Relaxed surfaces of Pr5PdSb2 (Pnma)

Miller indices refer to the conventional cell with roughly a = 12.6 Å, b = 9.3 Å, c = 8.3 Å. A slab's termination, or an adsorbate's site, needn't be the most stable one. Unless it was free, the lattice is the bulk crystal's, which may come from another functional.

A (011) slab (8 Pd, 40 Pr and 16 Sb atoms, net moment 9.1 μB), relaxed in r2SCAN+rVV10:
64
Lattice="12.3691 0 0 0 12.6957 0 0 0 27.073" pbc="T T F"
Sb 4.931 2.27 7.806
Sb 11.116 4.078 7.806
Pr 1.718 2.685 8.271
Pr 7.903 3.663 8.271
Pr 10.545 0.838 8.444
Pr 4.361 5.51 8.444
Pr 6.993 0.052 8.976
Pr 0.808 6.296 8.976
Pr 9.765 7.061 9.021
Pr 3.581 11.983 9.021
Pd 0.728 0.294 9.548
Pd 6.913 6.054 9.548
Sb 3.123 8.544 9.828
Sb 9.307 10.5 9.828
Pr 6.384 9.004 9.922
Pr 0.199 10.039 9.922
Sb 8.571 2.109 10.981
Sb 2.387 4.239 10.981
Pr 5.331 2.67 11.063
Pr 11.515 3.678 11.063
Pd 11.111 6.565 11.495
Pd 4.926 12.479 11.495
Pr 4.702 6.362 11.844
Pr 10.887 12.682 11.844
Pr 2.043 0.881 11.969
Pr 8.228 5.467 11.969
Pr 1.328 7.174 12.558
Pr 7.513 11.869 12.558
Pr 9.896 8.912 12.778
Pr 3.712 10.132 12.778
Sb 6.641 8.596 13.093
Sb 0.457 10.448 13.093
Sb 11.913 2.248 13.98
Sb 5.728 4.1 13.98
Pr 8.657 2.564 14.295
Pr 2.473 3.784 14.295
Pr 4.856 0.827 14.514
Pr 11.041 5.521 14.514
Pr 4.141 7.229 15.104
Pr 10.326 11.815 15.104
Pr 1.482 0.014 15.229
Pr 7.667 6.334 15.229
Pd 7.443 0.217 15.578
Pd 1.258 6.131 15.578
Pr 0.854 9.018 16.01
Pr 7.039 10.025 16.01
Sb 9.982 8.457 16.092
Sb 3.798 10.587 16.092
Sb 3.062 2.196 17.245
Pr 12.17 2.656 17.151
Pr 5.985 3.692 17.151
Sb 9.246 4.152 17.245
Pd 5.457 6.642 17.525
Pd 11.641 12.402 17.525
Pr 8.788 0.713 18.052
Pr 2.604 5.635 18.052
Pr 11.561 6.4 18.097
Pr 5.376 12.644 18.097
Pr 8.008 7.186 18.629
Pr 1.824 11.857 18.629
Pr 4.466 9.033 18.802
Pr 10.651 10.011 18.802
Sb 1.254 8.618 19.267
Sb 7.438 10.426 19.267

A (221) slab (16 Pd, 80 Pr and 32 Sb atoms, net moment 16 μB), relaxed in r2SCAN+rVV10:
128
Lattice="15.6782 0 0 5.3976 18.1376 0 0 0 28.9007" pbc="T T F"
Pr 14.82 16.378 7.906
Pd 4.213 7.429 8.021
Sb 11.888 15.102 8.007
Sb 9.173 5.861 8.158
Sb 4.826 1.343 8.597
Sb 7.574 10.408 8.59
Pr 10.053 12.454 8.591
Pr 14.233 12.741 8.633
Pr 7.548 3.149 8.68
Pr 4.137 4.54 8.842
Pr 4.353 10.262 8.969
Pr 11.249 3.536 9.052
Pr 17.782 14.041 9.241
Pd 9.444 1.023 9.254
Pr 1.707 1.753 9.29
Pr 15.041 4.824 9.382
Pr 6.19 13.375 9.389
Pr 9.141 16.42 9.43
Pr 5.267 16.94 9.449
Pr 6.641 7.378 9.531
Pr 10.371 8.591 9.512
Pr 17.779 7.459 9.944
Sb 16.874 10.959 9.929
Pd 12.282 11.133 9.889
Sb 14.143 1.859 9.989
Pr 12.539 17.636 10.287
Pr 14.232 9.018 10.421
Pr 17.054 17.807 10.417
Pd 1.952 4.534 10.613
Sb 12.57 6.204 10.769
Sb 15.174 15.147 10.838
Pr 12.062 14.142 11.127
Pd 19.694 15.047 11.099
Sb 6.359 4.596 11.325
Sb 8.918 13.674 11.313
Pr 9.428 5.585 11.422
Pr 4.576 1.883 11.825
Pr 7.338 10.778 11.824
Sb 4.707 8.821 11.874
Sb 7.477 17.954 11.856
Pr 9.08 2.157 12.014
Pr 3.828 12.159 12.092
Pd 9.291 8.512 12.28
Pr 11.212 10.857 12.495
Pr 15.12 12.314 12.499
Pr 12.557 3.458 12.552
Pr 19.982 18.039 12.62
Pr 16.409 2.914 12.698
Pr 15.48 6.365 12.695
Pr 3.67 5.787 12.83
Pr 17.267 9.37 12.792
Pr 6.408 15.002 12.861
Pr 10.347 16.341 13.047
Pd 6.934 0.596 13.183
Pr 17.743 15.161 13.243
Sb 11.492 0.383 13.557
Pr 7.138 7.074 13.625
Sb 14.108 9.409 13.618
Pr 14.23 16.496 13.719
Pr 11.637 7.26 13.757
Pd 17.5 12.208 14.237
Sb 12.636 13.631 14.226
Pr 6.766 3.542 14.378
Sb 9.956 4.499 14.366
Sb 6.237 12.219 14.534
Pr 9.426 13.175 14.523
Sb 3.557 3.086 14.675
Pd 14.371 4.51 14.664
Pr 4.556 9.457 15.143
Pr 1.963 0.221 15.181
Sb 17.763 7.309 15.283
Pr 9.055 9.644 15.276
Sb 20.379 16.335 15.343
Pr 14.128 1.557 15.658
Pd 9.259 16.122 15.718
Pr 5.846 0.376 15.854
Pr 9.785 1.716 16.04
Pr 14.604 7.347 16.109
Pr 12.523 10.931 16.071
Pr 16.391 10.352 16.206
Pr 15.462 13.803 16.203
Pr 19.314 13.26 16.349
Pr 17.287 16.816 16.28
Pr 16.751 4.403 16.402
Pr 4.98 5.86 16.406
Pd 6.902 8.205 16.621
Pr 12.365 4.558 16.809
Pr 7.112 14.561 16.887
Sb 11.486 7.896 17.027
Sb 14.113 16.901 17.044
Pr 8.855 5.939 17.077
Pr 11.617 14.834 17.075
Pr 6.765 11.132 17.479
Sb 7.275 3.044 17.588
Sb 9.834 12.122 17.576
Pd 12.177 1.67 17.801
Pr 4.131 2.576 17.773
Sb 1.018 1.57 18.062
Sb 3.623 10.513 18.132
Pd 14.241 12.183 18.288
Pr 17.639 7.7 18.479
Pr 20.215 17.048 18.484
Pr 9.051 17.219 18.614
Sb 17.728 14.859 18.912
Pd 3.911 5.584 19.011
Sb 14.997 5.758 18.971
Pr 14.092 9.258 18.957
Pr 5.822 8.127 19.389
Pr 9.551 9.339 19.369
Pr 7.052 0.297 19.471
Pr 10.003 3.342 19.511
Pr 16.83 11.894 19.519
Pr 16.324 17.915 19.452
Pr 14.486 14.964 19.611
Pd 6.749 15.695 19.647
Pr 14.089 2.676 19.659
Pr 4.944 13.181 19.849
Pr 11.84 6.455 19.932
Pr 12.056 12.177 20.058
Pr 8.645 13.568 20.221
Pr 1.96 3.976 20.268
Pr 6.14 4.263 20.31
Sb 8.619 6.31 20.311
Sb 11.367 15.374 20.303
Sb 7.02 10.857 20.742
Sb 4.305 1.616 20.893
Pd 11.98 9.288 20.88
Pr 1.373 0.339 20.995

A (001) slab (8 Pd, 40 Pr and 16 Sb atoms, net moment 7.2 μB), relaxed in r2SCAN+rVV10:
64
Lattice="9.1992 0 0 0 12.6957 0 0 0 31.076" pbc="T T F"
Pr 0.119 7.42 7.82
Pr 4.48 7.42 7.82
Pr 6.899 3.757 8.215
Pr 2.3 3.821 8.423
Sb 0.006 10.483 8.844
Sb 4.593 10.483 8.844
Pr 6.899 12.679 8.804
Pd 6.899 6.444 9.115
Pr 2.3 12.668 9.278
Pd 2.3 6.439 9.521
Sb 4.675 2.132 9.923
Sb 9.124 2.132 9.923
Pr 6.899 8.946 10.57
Pr 2.3 9.122 10.711
Pr 4.74 5.487 10.881
Pr 9.059 5.487 10.881
Pr 4.993 11.888 11.864
Pr 8.806 11.888 11.864
Pr 2.3 2.551 12.16
Pr 6.899 2.567 12.34
Pd 2.3 12.338 12.673
Sb 4.641 8.53 12.935
Sb 9.158 8.53 12.935
Pr 2.3 6.322 13.278
Pr 6.899 6.297 13.742
Sb 0.065 4.095 14.057
Sb 4.535 4.095 14.057
Pd 6.899 0.202 14.181
Pr 2.3 10.075 14.635
Pr 6.899 9.962 14.791
Pr 0.39 0.786 15
Pr 4.209 0.786 15
Pr 0.39 7.134 16.076
Pr 4.209 7.134 16.076
Pr 6.899 3.614 16.285
Pr 2.3 3.727 16.441
Pd 6.899 6.549 16.895
Sb 0.065 10.443 17.019
Sb 4.535 10.443 17.019
Pr 6.899 12.645 17.334
Pr 2.3 12.67 17.798
Sb 4.641 2.182 18.141
Sb 9.158 2.182 18.141
Pd 2.3 5.99 18.403
Pr 6.899 8.915 18.736
Pr 2.3 8.899 18.916
Pr 4.993 5.54 19.212
Pr 8.806 5.54 19.212
Pr 4.74 11.835 20.195
Pr 9.059 11.835 20.195
Pr 2.3 2.774 20.365
Pr 6.899 2.598 20.506
Sb 4.675 8.48 21.153
Sb 9.124 8.48 21.153
Pd 2.3 0.092 21.555
Pr 2.3 6.32 21.798
Pd 6.899 0.096 21.961
Sb 0.006 4.135 22.232
Sb 4.593 4.135 22.232
Pr 6.899 6.331 22.272
Pr 2.3 10.169 22.653
Pr 6.899 10.105 22.861
Pr 0.119 1.072 23.256
Pr 4.48 1.072 23.256

A (111) slab (8 Pd, 40 Pr and 16 Sb atoms, net moment 12.4 μB), relaxed in r2SCAN+rVV10:
64
Lattice="12.3691 0 0 5.5275 14.1067 0 0 0 25.5446" pbc="T T F"
Sb 8.692 12.038 7.858
Pr 11.92 12.48 8.111
Pr 13.679 8.601 8.287
Pr 10.195 9.191 8.298
Pr 3.594 1.233 8.442
Pr 5.75 13.203 8.422
Pr 10.574 2.955 8.494
Pd 4.244 9.473 8.479
Sb 4.955 4.483 8.563
Sb 14.846 13.816 8.574
Pr 7.051 2.053 8.662
Pr 14.16 4.633 9.221
Sb 11.25 6.215 9.244
Pd 0.744 1.89 9.312
Pr 7.929 5.71 9.492
Pr 6.939 9.651 9.533
Pr 4.232 7.241 10.377
Pr 15.356 11.073 10.435
Sb 12.088 10.53 10.585
Pd 4.967 0.661 10.848
Pr 9.237 12.073 11.1
Pr 10.929 0.761 11.228
Sb 8.608 3.105 11.308
Sb 5.953 12.247 11.434
Pr 13.202 7.607 11.546
Pd 6.819 7.321 11.648
Pr 13.068 13.787 11.551
Pr 5.367 3.506 11.682
Pr 2.075 1.473 11.77
Pr 9.685 8.407 11.838
Pr 11.499 4.436 12.098
Sb 2.403 4.856 12.345
Sb 15.493 9.25 13.199
Pr 6.398 9.671 13.446
Pr 8.211 5.7 13.707
Pr 15.821 12.634 13.774
Pd 11.078 6.785 13.896
Pr 12.529 10.6 13.863
Pr 4.829 0.32 13.993
Pr 4.695 6.5 13.999
Sb 11.944 1.86 14.111
Sb 9.289 11.001 14.237
Pr 6.968 13.346 14.316
Pr 8.66 2.033 14.444
Pd 12.93 13.445 14.697
Sb 5.809 3.577 14.96
Pr 2.54 3.033 15.11
Pr 13.664 6.865 15.167
Pr 10.957 4.455 16.012
Pr 9.967 8.397 16.053
Pd 17.152 12.217 16.233
Sb 6.647 7.892 16.301
Pr 3.736 9.474 16.324
Pr 10.845 12.053 16.883
Sb 3.05 0.29 16.97
Sb 12.942 9.623 16.981
Pr 12.147 0.903 17.122
Pd 13.653 4.633 17.065
Pr 7.322 11.152 17.05
Pr 14.303 12.873 17.103
Pr 7.702 4.916 17.246
Pr 4.217 5.506 17.258
Pr 5.977 1.626 17.433
Sb 9.204 2.068 17.686

A (321) slab (16 Pd, 80 Pr and 32 Sb atoms, net moment 18.9 μB), relaxed in r2SCAN+rVV10:
128
Lattice="17.725 0 0 -2.9403 18.6939 0 0 0 28.3812" pbc="T T F"
Pr 10.423 18.131 8.105
Pd -0.464 15.659 8.676
Pr 8.261 13.116 8.774
Pr 13.823 11.07 9.246
Pr 15.525 2.034 9.277
Pd 8.877 16.211 9.297
Sb 6.004 7.129 9.539
Sb 2.568 10.413 9.634
Pr 0.532 12.978 9.585
Pr -1.696 18.257 9.556
Sb 4.488 16.499 9.718
Pr 6.999 18.395 9.733
Sb 4.031 1.089 9.751
Pr -0.889 5.891 9.811
Pr -0.473 9.388 9.805
Pr 8.187 9.485 9.815
Pr 12.856 5.046 9.862
Sb 14.277 8.011 9.917
Sb 12.368 1.871 10.037
Pr 5.356 3.981 9.974
Sb 10.768 11.418 9.958
Pr 4.127 13.287 9.995
Pr 11.245 14.661 9.998
Sb 12.882 17.548 9.956
Pr 1.431 3.129 10.16
Pr 15.046 14.665 10.199
Pr 2.75 7.145 10.466
Pr 1.362 16.605 10.637
Pr 9.036 5.942 10.749
Pd 6.626 12.121 10.916
Pd -1.707 11.938 10.962
Pr 6.932 0.739 11.413
Pd 16.28 3.646 11.432
Pr 7.315 15.118 11.421
Pr 5.148 9.694 11.683
Pd 7.608 3.718 11.836
Pr 11.596 8.75 11.762
Pr 10.129 17.955 11.931
Sb 3.417 4.537 12.442
Sb 2.05 13.926 12.381
Sb 0.185 7.727 12.519
Pr 12.936 12.636 12.454
Sb -1.318 16.999 12.544
Pr 17.147 0.943 12.575
Pr 10.255 2.605 12.597
Pr 6.096 6.303 12.68
Pr 14.923 6.374 12.709
Pr 1.51 10.68 12.743
Pr 8.974 11.834 12.659
Sb 11.758 5.552 12.776
Pr 13.265 16.177 12.839
Pr 3.073 1.24 12.909
Sb 8.464 8.576 12.897
Pr 15.246 9.891 12.875
Pr 4.351 16.184 12.917
Pr 14.043 2.886 13.042
Sb 10.286 14.892 13.042
Sb 7.025 18.073 12.99
Pr -1.112 13.758 13.353
Pr 0.348 4.613 13.566
Pr 5.351 12.871 13.654
Pd 5.615 0.04 13.898
Pr 3.23 7.538 14.141
Pd 14.886 0.156 14.202
Pr 6.318 3.017 14.24
Pd 12.388 10.4 14.179
Pd 3.934 10.516 14.483
Pr 1.258 16.379 14.727
Pr 9.201 5.942 14.816
Pr 7.72 15.492 15.028
Pr 13.231 7.67 15.34
Sb 14.047 14.358 15.339
Sb -0.417 11.177 15.391
Pr 12.028 0.665 15.507
Sb 1.084 1.979 15.484
Pr 6.476 9.315 15.472
Pr 2.258 13.066 15.464
Pr 11.068 13.073 15.543
Sb 15.516 5.003 15.605
Pr 5.098 18.57 15.638
Pr 12.351 4.182 15.672
Pr 3.453 4.253 15.701
Pr -2.366 17.415 15.722
Pr -0.706 7.95 15.784
Pr 10.126 9.613 15.807
Sb 7.927 12.25 15.837
Sb 9.364 2.829 15.862
Sb 6.132 6.018 15.939
Pr 11.398 16.614 15.927
Sb 4.558 15.324 16
Pr 14.204 11.294 16.45
Pd 1.941 6.838 16.545
Pr 15.677 1.806 16.62
Pr 4.401 0.862 16.698
Pd 10.993 6.909 16.949
Pr 2.617 9.817 16.969
Pr -0.707 14.132 16.96
Pd 8.315 17.312 17.419
Pd -0.018 17.128 17.465
Pr 0.512 4.614 17.632
Pr 5.246 12.645 17.744
Pr 6.799 3.411 17.915
Pr 8.118 7.426 18.222
Pr 9.287 14.585 18.182
Sb 14.906 8.684 18.344
Pr 4.193 6.574 18.408
Sb 11.451 11.701 18.425
Pr 13.088 14.588 18.383
Pr 2.482 15.962 18.386
Sb 13.566 17.831 18.423
Sb 12.996 2.545 18.465
Pr 14.418 5.509 18.519
Pr 1.362 1.07 18.566
Pr 10.021 1.168 18.576
Pr 10.437 4.664 18.57
Sb 5.518 9.467 18.631
Pr -0.391 10.854 18.648
Sb 6.98 0.142 18.747
Sb 2.12 12.75 18.664
Sb 3.544 3.426 18.843
Pr 8.304 10.992 18.825
Pr 6.076 16.271 18.796
Pr 11.749 8.521 19.104
Pd 15.456 13.039 19.085
Pr 10.51 18.18 19.135
Pr -1.653 16.134 19.607
Pd 7.073 13.59 19.706
Pr 13.911 11.118 20.276

A (100) slab (4 Pd, 20 Pr and 8 Sb atoms, net moment 3.2 μB), relaxed in r2SCAN+rVV10 with the first 14 atoms held:
32
Lattice="8.2687 0 0 0 9.1992 0 0 0 26.8685" pbc="T T F"
Pr 1.143 6.899 11.193
Pr 1.317 2.3 11.295
Pr 5.452 6.899 12.277
Pr 5.277 2.3 12.378
Sb 7.687 0.059 12.741
Sb 7.687 4.54 12.741
Pr 2.578 4.988 14.128
Pr 2.578 8.811 14.128
Pd 3.482 2.3 14.75
Pr 0.286 2.3 14.968
Pr 7.983 6.899 14.952
Pd 4.786 6.899 15.169
Pr 5.691 0.389 15.792
Pr 5.691 4.211 15.792
Pr 1.469 5.051 7.973
Pr 1.469 8.748 7.973
Pr 4.558 6.899 8.391
Pd 0.674 2.3 8.506
Pr 3.823 2.3 8.477
Pd 7.541 6.899 8.892
Pr 6.726 0.399 9.583
Pr 6.726 4.2 9.583
Sb 3.571 4.68 10.708
Sb 3.571 9.119 10.708
Sb 0.55 4.63 17.199
Sb 0.55 9.169 17.199
Pr 2.939 6.899 17.626
Pr 2.898 2.3 17.75
Pr 6.788 6.899 18.508
Pr 6.948 2.3 18.674
Sb 4.764 0.022 18.935
Sb 4.764 4.577 18.935

A (122) slab (16 Pd, 80 Pr and 32 Sb atoms, net moment 21.6 μB), relaxed in r2SCAN+rVV10 with the first 40 atoms held:
128
Lattice="12.3691 0 0 5.5275 26.1255 0 0 0 28.6931" pbc="T T F"
Pr 4.198 6.597 12.035
Pd 16.622 20.636 12.431
Pr 13.724 19.537 12.54
Pr 10.193 20.375 12.648
Pr 13.231 7.198 13.057
Pr 9.7 8.036 13.165
Pd 6.802 6.937 13.274
Pr 6.857 20.976 13.67
Pd 4.91 0.272 13.826
Sb 8.603 2.769 13.834
Sb 5.094 15.851 13.757
Pr 10.383 14.384 13.921
Pr 5.355 3.2 14.026
Pr 10.85 0.404 14.138
Pr 14.186 16.134 14.128
Sb 11.279 17.707 14.206
Pr 11.539 4.155 14.257
Sb 2.419 4.625 14.283
Pr 3.515 12.588 14.267
Pr 15.422 22.627 14.286
Pr 2.012 1.199 14.426
Sb 3.109 9.161 14.41
Pr 6.357 9.632 14.436
Pr 8.002 17.285 14.407
Sb 12.145 22.205 14.487
Pr 7.047 13.382 14.555
Pr 9.238 23.778 14.565
Pr 12.542 10.587 14.667
Pr 13.042 25.528 14.772
Sb 9.293 11.017 14.859
Pd 12.987 13.514 14.867
Sb 5.961 24.061 14.936
Pr 4.198 18.936 15.023
Pd 11.094 6.849 15.419
Pr 8.197 5.751 15.528
Pr 4.665 6.589 15.636
Pr 13.231 19.536 16.046
Pr 9.7 20.375 16.153
Pd 6.802 19.276 16.263
Pr 13.699 7.19 16.658
Sb 10.455 17.354 7.8
Pr 3.717 15.789 8.108
Sb 4.295 19.108 8.232
Pr 9.055 14.09 8.337
Pr 12.519 14.933 8.434
Pr 7.246 17.624 8.351
Sb 8.65 10.722 8.48
Pr 11.881 11.221 8.643
Pr 13.44 18.602 8.555
Pr 5.708 11.972 8.819
Sb 14.801 12.608 8.838
Pd 6.246 14.948 9.054
Pr 9.892 20.351 9.157
Pr 10.169 8.044 9.534
Pr 13.672 7.482 9.656
Pd 4.221 8.391 9.692
Pr 6.35 20.978 9.927
Pr 15.304 21.742 10.129
Pd 12.44 20.657 10.325
Pr 6.917 8.744 10.664
Sb 4.988 3.484 10.776
Pd 10.47 14.023 10.794
Sb 14.096 16.47 10.843
Pr 10.557 2.019 11.05
Sb 11.246 5.354 11.097
Pr 10.852 16.971 11.051
Pr 4.042 14.175 11.212
Pr 3.618 0.312 11.273
Pr 1.8 3.804 11.27
Pr 2.981 10.353 11.29
Pr 4.673 17.951 11.29
Sb 7.908 18.502 11.336
Sb 8.646 22.963 11.292
Pr 7.054 1.114 11.486
Pr 7.922 4.902 11.474
Sb 12.083 9.836 11.474
Pr 7.563 15.008 11.54
Pr 11.921 23.389 11.495
Pr 9.221 11.455 11.616
Pr 5.728 24.372 11.731
Pr 13.041 13.232 11.752
Sb 14.835 24.841 11.751
Pd 0.746 1.174 11.933
Sb 5.95 11.715 11.966
Sb 11.947 2.072 16.727
Pd 4.781 12.613 16.761
Pr 4.856 0.555 16.941
Sb 8.59 15.071 16.942
Pr 5.327 15.54 16.962
Pr 8.675 2.331 17.077
Sb 5.814 3.95 17.219
Pr 9.975 8.884 17.219
Pr 10.843 12.672 17.207
Pr 11.504 16.523 17.198
Pr 15.861 24.904 17.153
Pr 2.547 3.433 17.403
Pr 3.727 9.982 17.423
Pr 14.279 13.475 17.421
Sb 14.778 16.949 17.401
Sb 15.517 21.41 17.357
Pr 6.382 21.961 17.403
Pr 7.014 25.737 17.481
Sb 6.65 8.433 17.596
Pr 7.34 11.767 17.643
Pr 12.572 22.941 17.642
Sb 9.328 23.442 17.85
Sb 12.908 10.302 17.917
Pd 12.954 25.889 17.899
Pr 10.979 5.042 18.029
Pd 10.984 19.255 18.368
Pr 8.12 18.169 18.564
Pr 4.706 18.934 18.766
Pd 1.306 5.395 19.001
Pr 4.224 6.304 19.037
Pr 7.727 5.743 19.159
Pr 13.533 19.561 19.536
Pd 17.179 24.964 19.639
Sb 3.095 1.179 19.855
Pr 12.188 1.815 19.874
Pr 6.016 2.565 20.05
Pr 9.984 21.31 20.139
Sb 9.246 3.065 20.213
Pr 16.178 22.288 20.342
Pr 10.905 24.979 20.259
Pr 14.369 25.822 20.356
Sb 6.76 20.804 20.462
Pr 7.339 24.123 20.585
Sb 12.969 22.558 20.893

A (301) slab (12 Pd, 60 Pr and 24 Sb atoms, net moment 7.1 μB), relaxed in r2SCAN+rVV10:
96
Lattice="9.1992 0 0 0 27.8661 0 0 0 26.6702" pbc="T T F"
Pr 2.3 7.603 7.826
Pr 6.899 20.823 7.903
Pr 2.3 1.414 7.97
Pr 6.899 1.444 7.961
Pr 4.825 5.03 8.169
Pr 8.973 5.03 8.169
Pr 6.899 24.947 8.778
Pd 2.3 4.074 9.125
Pr 2.3 24.856 9.086
Sb 0.024 27.269 9.073
Sb 4.576 27.269 9.073
Sb 4.681 22.69 9.356
Sb 9.118 22.69 9.356
Pd 6.899 18.433 9.54
Pr 5.003 16 9.602
Pr 8.796 16 9.602
Pd 6.899 3.543 9.78
Pd 2.3 17.084 9.779
Pr 0.399 19.487 9.824
Pr 4.2 19.487 9.824
Sb 4.633 7.833 9.91
Sb 9.166 7.833 9.91
Sb 0.022 12.447 9.938
Sb 4.578 12.447 9.938
Pr 6.899 10.199 10.216
Pr 2.3 10.191 10.417
Pr 0.284 2.656 10.905
Pr 4.316 2.656 10.905
Pr 2.3 14.212 11.194
Pr 6.899 0.111 11.253
Pr 2.3 6.032 11.292
Pr 6.899 5.907 11.412
Pr 2.3 27.635 11.446
Pr 6.899 13.722 11.614
Pr 6.899 21.84 11.625
Pr 2.3 21.97 11.654
Pr 5.052 25.145 11.878
Pr 8.747 25.145 11.878
Pr 6.899 17.798 12.418
Pd 2.3 24.756 12.461
Pr 2.3 17.733 12.576
Sb 4.643 15.504 13.146
Sb 9.156 15.504 13.146
Sb 0.035 20.051 13.102
Sb 4.564 20.051 13.102
Pr 4.954 8.499 13.247
Pr 8.845 8.499 13.247
Pd 6.899 10.833 13.229
Pd 2.3 9.673 13.441
Pr 0.354 12.006 13.423
Pr 4.245 12.006 13.423
Sb 0.043 5.001 13.524
Sb 4.556 5.001 13.524
Sb 4.635 0.454 13.568
Sb 9.164 0.454 13.568
Pr 6.899 2.773 14.094
Pd 6.899 23.616 14.209
Pr 2.3 2.707 14.252
Pr 0.453 23.227 14.792
Pr 4.147 23.227 14.792
Pr 6.899 26.401 15.017
Pr 2.3 26.532 15.045
Pr 2.3 6.783 15.056
Pr 6.899 20.736 15.224
Pr 2.3 14.598 15.258
Pr 6.899 14.473 15.378
Pr 2.3 20.394 15.417
Pr 6.899 6.293 15.476
Pr 4.883 17.85 15.765
Pr 8.915 17.85 15.765
Pr 6.899 10.314 16.253
Pr 2.3 10.306 16.454
Sb 4.621 8.058 16.732
Sb 9.178 8.058 16.732
Pr 4.999 1.019 16.847
Pr 8.8 1.019 16.847
Sb 0.033 12.673 16.76
Sb 4.567 12.673 16.76
Pd 6.899 3.421 16.891
Pd 2.3 16.963 16.89
Pd 2.3 2.072 17.13
Pr 0.403 4.506 17.068
Pr 4.196 4.506 17.068
Sb 0.081 25.682 17.314
Sb 4.518 25.682 17.314
Pd 6.899 16.431 17.545
Sb 4.623 21.102 17.597
Sb 9.175 21.102 17.597
Pr 6.899 23.516 17.585
Pr 2.3 23.424 17.892
Pr 0.226 15.475 18.502
Pr 4.374 15.475 18.502
Pr 2.3 19.061 18.709
Pr 6.899 19.091 18.7
Pr 6.899 12.903 18.844
Pr 2.3 27.549 18.767

A (201) slab (12 Pd, 60 Pr and 24 Sb atoms, net moment 8.9 μB), relaxed in r2SCAN+rVV10 with the first 38 atoms held:
96
Lattice="9.1992 0 0 0 20.8486 0 0 0 30.0436" pbc="T T F"
Pr 0.389 2.551 12.193
Pr 4.211 2.551 12.193
Pr 0.389 12.166 12.815
Pr 4.211 12.166 12.815
Pr 6.899 0.222 12.923
Pd 6.899 11.069 12.872
Pd 2.3 9.78 13.334
Pr 2.3 20.627 13.283
Pr 4.988 8.683 13.391
Pr 8.811 8.683 13.391
Pr 4.988 18.297 14.013
Pr 8.811 18.297 14.013
Sb 0.059 5.332 14.215
Sb 4.54 5.332 14.215
Pr 6.899 14.891 14.295
Pr 2.3 15.091 14.269
Pd 2.3 17.959 15.057
Sb 4.659 0.89 15.218
Sb 9.14 0.89 15.218
Pr 6.899 3.277 15.208
Pr 2.3 3.2 15.395
Pr 2.3 7.376 15.453
Pr 6.899 6.913 15.789
Pr 6.899 11.09 15.847
Pr 2.3 11.013 16.033
Sb 0.059 13.4 16.023
Sb 4.54 13.4 16.023
Pd 6.899 17.18 16.184
Pr 2.3 20.248 16.946
Sb 4.659 8.958 17.027
Sb 9.14 8.958 17.027
Pr 6.899 20.048 16.972
Pr 0.389 16.841 17.228
Pr 4.211 16.841 17.228
Pd 6.899 4.51 17.907
Pr 0.389 5.607 17.85
Pr 4.211 5.607 17.85
Pr 6.899 14.512 17.958
Pr 0.304 18.89 7.872
Pr 4.296 18.89 7.872
Pr 6.899 6.893 7.991
Pd 6.899 17.601 8.08
Pr 2.3 6.285 8.287
Pd 2.3 16.742 8.304
Pr 4.896 15.424 8.451
Pr 8.902 15.424 8.451
Pr 5.086 4.098 9.033
Pr 8.713 4.098 9.033
Pr 6.899 0.464 9.27
Pr 2.3 0.869 9.3
Sb 0.042 11.968 9.33
Sb 4.557 11.968 9.33
Pd 2.3 3.741 9.967
Pr 6.899 9.899 10.118
Sb 4.655 7.425 10.163
Sb 9.144 7.425 10.163
Pr 2.3 9.802 10.25
Pr 2.3 13.896 10.305
Pr 6.899 13.512 10.741
Pr 6.899 17.673 10.915
Pr 2.3 17.621 11.002
Sb 0.063 20.007 11.008
Sb 4.537 20.007 11.008
Pd 6.899 2.818 11.064
Pr 6.899 5.729 11.937
Pr 2.3 5.963 11.91
Sb 4.628 15.527 11.984
Sb 9.171 15.527 11.984
Pr 2.3 14.188 18.26
Pr 4.962 2.121 18.442
Pr 8.836 2.121 18.442
Pd 2.3 3.191 18.387
Pr 4.712 11.781 19.129
Pr 9.087 11.781 19.129
Sb 0.024 19.641 19.245
Sb 4.575 19.641 19.245
Pr 2.3 8.445 19.287
Pr 6.899 8.336 19.365
Pr 6.899 17.501 20.023
Pr 2.3 17.522 20.233
Sb 4.61 15.205 20.28
Sb 9.188 15.205 20.28
Pd 2.3 10.947 20.666
Pr 2.3 0.675 20.753
Pd 6.899 10.837 20.845
Pr 6.899 4.585 21.003
Sb 0.046 6.826 20.974
Sb 4.553 6.826 20.974
Pr 6.899 0.331 21.059
Pr 2.3 4.522 21.155
Sb 4.662 2.431 21.754
Sb 9.137 2.431 21.754
Pr 2.3 13.489 21.814
Pr 6.899 13.52 21.77
Pr 0.058 9.801 22.195
Pr 4.542 9.801 22.195
